Relaxed structures: F-43m CdS(110) on C2/c Al2Ge2O7(110)

4 cells of CdS(110) on 2 of Al2Ge2O7(110), with [1-11] along [1-12]; the film is strained by +4.7% and −2.8% in the plane and −1.3% along its normal. The learned potential PET-MAD placed the film on the substrate, for up to three pairs of terminations. DFT then relaxed up to 6 Å on each side of the interface, with the rest of the substrate held and the rest of the film rigid, and the same atoms of each slab alone.

The strained slab of F-43m CdS(110) alone (44 Cd and 44 S atoms), relaxed in r2SCAN+rVV10:
88
Lattice="-2.9572 9.4292 0 -10.4957 0 0 0 0 34.56" pbc="T T F"
S -5.128 1.33 6.944
S -8.491 3.687 6.944
S -11.854 6.045 6.943
S -4.722 8.402 6.943
Cd -2.777 1.124 7.596
Cd -6.14 3.481 7.596
Cd -9.503 5.838 7.596
Cd -12.867 8.196 7.596
Cd -6.035 0.222 9
Cd -9.398 2.58 9
Cd -2.265 4.937 9
Cd -5.629 7.294 9
S -8.594 0.186 9.163
S -1.461 2.543 9.163
S -4.825 4.901 9.163
S -8.188 7.258 9.163
S -5.036 1.353 11.118
S -8.399 3.711 11.118
S -11.763 6.068 11.118
S -4.63 8.425 11.118
Cd -2.487 1.4 11.207
Cd -5.85 3.757 11.207
Cd -9.214 6.115 11.207
Cd -12.577 8.472 11.207
S -8.563 0.193 13.189
Cd -6.004 0.242 13.189
Cd -9.367 2.6 13.189
S -1.431 2.55 13.189
S -4.794 4.908 13.189
Cd -2.235 4.957 13.189
S -8.157 7.265 13.189
Cd -5.598 7.314 13.189
S -4.997 1.372 15.234
Cd -2.438 1.421 15.234
S -8.36 3.729 15.234
Cd -5.801 3.778 15.234
S -11.724 6.086 15.234
Cd -9.164 6.136 15.234
S -4.591 8.444 15.234
Cd -12.527 8.493 15.234
S -8.563 0.193 17.279
Cd -6.004 0.242 17.279
Cd -9.367 2.6 17.279
S -1.431 2.55 17.279
S -4.794 4.908 17.279
Cd -2.235 4.957 17.279
S -8.157 7.265 17.279
Cd -5.598 7.314 17.279
S -4.997 1.372 19.325
Cd -2.438 1.421 19.325
S -8.36 3.729 19.325
Cd -5.801 3.778 19.325
S -11.724 6.086 19.325
Cd -9.164 6.136 19.325
S -4.591 8.444 19.325
Cd -12.527 8.493 19.325
S -8.563 0.193 21.37
Cd -6.004 0.242 21.37
Cd -9.367 2.6 21.37
S -1.431 2.55 21.37
S -4.794 4.908 21.37
Cd -2.235 4.957 21.37
S -8.157 7.265 21.37
Cd -5.598 7.314 21.37
S -5.037 1.35 23.444
Cd -2.487 1.399 23.351
S -8.4 3.707 23.444
Cd -5.85 3.757 23.351
S -11.764 6.065 23.444
Cd -9.213 6.114 23.351
S -4.631 8.422 23.444
Cd -12.576 8.471 23.351
S -8.593 0.181 25.398
S -1.46 2.538 25.398
S -4.824 4.895 25.398
S -8.187 7.253 25.398
Cd -6.032 0.216 25.56
Cd -9.396 2.573 25.56
Cd -2.263 4.931 25.56
Cd -5.627 7.288 25.56
Cd -2.778 1.123 26.964
Cd -6.142 3.48 26.964
Cd -9.505 5.838 26.964
Cd -12.868 8.195 26.964
S -5.13 1.328 27.617
S -8.493 3.685 27.617
S -11.857 6.042 27.617
S -4.724 8.4 27.617
